Relaxed structures: P63/mmc Co(0001) on F-43m AlSb(111)A

12 cells of Co(0001) on 4 of AlSb(111)A, with [01-10] along [10-1]; the film is strained by +2.1% and +2.1% in the plane and −2.3% along its normal. The learned potential PET-MAD placed the film on the substrate, for up to three pairs of terminations. DFT then relaxed up to 6 Å on each side of the interface, with the rest of the substrate held and the rest of the film rigid, and the same atoms of each slab alone.

The interface (Al28Co72Sb28), relaxed in r2SCAN+rVV10:
128
Lattice="8.7189 0 0 -4.3594 7.5508 0 0 0 48" pbc="T T F"
Al 0.002 5.039 6.841
Sb 4.36 2.517 7.577
Sb 0.002 2.628 7.952
Sb -2.088 6.24 7.954
Sb 2.092 6.245 7.951
Al 0.003 0.008 8.509
Al 4.361 0.185 8.832
Al 2.34 3.688 8.827
Al 6.38 3.685 8.827
Sb 0.001 0 11.284
Sb 4.36 0.008 11.481
Sb 2.188 3.77 11.477
Sb 6.532 3.77 11.477
Al 2.18 1.258 12.303
Al 6.539 1.258 12.303
Al 0 5.034 12.303
Al 4.359 5.034 12.303
Sb 2.18 1.258 14.973
Sb 6.539 1.258 14.973
Sb 0 5.034 14.973
Sb 4.359 5.034 14.973
Al 0 2.517 15.863
Al 4.359 2.517 15.863
Al -2.18 6.292 15.863
Al 2.18 6.292 15.863
Sb 0 2.517 18.532
Sb 4.359 2.517 18.532
Sb -2.18 6.292 18.532
Sb 2.18 6.292 18.532
Al 0 0 19.422
Al 4.359 0 19.422
Al -2.18 3.775 19.422
Al 2.18 3.775 19.422
Sb 0 0 22.092
Sb 4.359 0 22.092
Sb -2.18 3.775 22.092
Sb 2.18 3.775 22.092
Al 2.18 1.258 22.982
Al 6.539 1.258 22.982
Al 0 5.034 22.982
Al 4.359 5.034 22.982
Sb 2.169 1.245 25.617
Sb 6.551 1.253 25.616
Sb 4.349 5.039 25.617
Sb -0.006 5.032 25.66
Al 4.356 2.511 26.395
Al 0.001 2.509 26.5
Al -2.197 6.287 26.501
Al 2.177 6.298 26.497
Sb 0.048 2.148 29.147
Sb 4.371 2.499 29.073
Sb -2.546 6.446 29.147
Sb 2.479 6.492 29.142
Al -0.024 7.372 29.449
Al -2.032 3.841 29.452
Al 2.064 3.856 29.458
Co 3.643 1.265 31.436
Co 5.802 2.508 31.435
Co -0.656 3.74 31.437
Co 3.648 3.756 31.438
Co 1.445 5.101 31.438
Co -0.785 6.241 31.443
Co 1.473 7.543 31.447
Co 1.452 0.031 31.466
Co 7.968 1.233 31.461
Co 1.447 2.497 31.457
Co -2.911 5.046 31.452
Co 3.666 6.271 31.463
Co -2.166 3.767 33.33
Co 2.176 3.778 33.331
Co -0.001 7.531 33.33
Co 2.192 1.253 33.363
Co 6.534 1.254 33.36
Co -0.002 2.491 33.369
Co 4.364 2.509 33.356
Co 0.001 5.023 33.356
Co 4.361 5.017 33.362
Co -2.194 6.298 33.371
Co 2.198 6.294 33.368
Co 4.36 7.543 33.358
Co 3.638 1.246 35.388
Co 7.99 1.247 35.393
Co 1.457 2.512 35.39
Co 5.816 2.51 35.388
Co -0.726 3.767 35.388
Co 3.628 3.765 35.388
Co 1.456 5.025 35.386
Co 5.818 5.019 35.389
Co -0.724 6.282 35.388
Co 3.638 6.28 35.394
Co -2.907 7.545 35.394
Co 1.449 7.542 35.389
Co 2.183 1.253 37.332
Co 6.543 1.253 37.332
Co 0.004 2.511 37.332
Co 4.363 2.511 37.332
Co -2.176 3.769 37.332
Co 2.183 3.769 37.332
Co 0.004 5.028 37.332
Co 4.363 5.028 37.332
Co -2.176 6.286 37.332
Co 2.183 6.286 37.332
Co -4.356 7.545 37.332
Co 0.004 7.545 37.332
Co -0.723 1.252 39.288
Co 3.637 1.252 39.288
Co 1.457 2.511 39.288
Co 5.816 2.511 39.288
Co -0.723 3.769 39.288
Co 3.637 3.769 39.288
Co -2.902 5.028 39.288
Co 1.457 5.028 39.288
Co -0.723 6.286 39.288
Co 3.637 6.286 39.288
Co -2.902 7.545 39.288
Co 1.457 7.545 39.288
Co 2.183 1.253 41.244
Co 6.543 1.253 41.244
Co 0.004 2.511 41.244
Co 4.363 2.511 41.244
Co -2.176 3.769 41.244
Co 2.183 3.769 41.244
Co 0.004 5.028 41.244
Co 4.363 5.028 41.244
Co -2.176 6.286 41.244
Co 2.183 6.286 41.244
Co -4.356 7.545 41.244
Co 0.004 7.545 41.244

The strained slab of P63/mmc Co(0001) alone (Co72), relaxed in r2SCAN+rVV10:
72
Lattice="8.7189 0 0 -4.3594 7.5508 0 0 0 23.04" pbc="T T F"
Co 3.635 1.251 6.626
Co 7.995 1.251 6.626
Co 1.456 2.51 6.626
Co 5.815 2.51 6.626
Co -0.724 3.768 6.626
Co 3.635 3.768 6.626
Co 1.456 5.027 6.626
Co 5.815 5.027 6.626
Co -0.724 6.285 6.626
Co 3.635 6.285 6.626
Co -2.904 7.544 6.626
Co 1.456 7.544 6.626
Co 2.181 1.249 8.519
Co 6.54 1.249 8.519
Co 0.001 2.507 8.519
Co 4.361 2.507 8.519
Co 2.181 3.766 8.519
Co 6.54 3.766 8.519
Co 0.001 5.024 8.519
Co 4.361 5.024 8.519
Co -2.179 6.283 8.519
Co 2.181 6.283 8.519
Co 0.001 7.541 8.519
Co 4.36 7.541 8.519
Co -0.724 1.252 10.557
Co 3.636 1.252 10.557
Co 1.456 2.51 10.557
Co 5.816 2.51 10.557
Co -0.724 3.769 10.557
Co 3.636 3.769 10.557
Co -2.903 5.027 10.557
Co 1.456 5.027 10.557
Co -0.724 6.286 10.557
Co 3.636 6.286 10.557
Co -2.903 7.544 10.557
Co 1.456 7.544 10.557
Co 2.181 1.249 12.498
Co 6.541 1.249 12.498
Co 0.001 2.508 12.498
Co 4.361 2.508 12.498
Co 2.181 3.766 12.498
Co 6.541 3.766 12.498
Co 0.001 5.025 12.498
Co 4.361 5.025 12.498
Co -2.178 6.283 12.498
Co 2.181 6.283 12.498
Co 0.001 7.542 12.498
Co 4.361 7.542 12.498
Co 3.634 1.249 14.454
Co 7.994 1.249 14.454
Co 1.455 2.508 14.454
Co 5.814 2.508 14.454
Co -0.725 3.766 14.454
Co 3.634 3.766 14.454
Co 1.455 5.025 14.454
Co 5.814 5.025 14.454
Co -0.725 6.283 14.454
Co 3.634 6.283 14.454
Co -2.905 7.542 14.454
Co 1.455 7.542 14.454
Co 2.181 1.249 16.41
Co 6.541 1.249 16.41
Co 0.001 2.508 16.41
Co 4.361 2.508 16.41
Co 2.181 3.766 16.41
Co 6.541 3.766 16.41
Co 0.001 5.025 16.41
Co 4.361 5.025 16.41
Co -2.178 6.283 16.41
Co 2.181 6.283 16.41
Co 0.001 7.542 16.41
Co 4.361 7.542 16.41
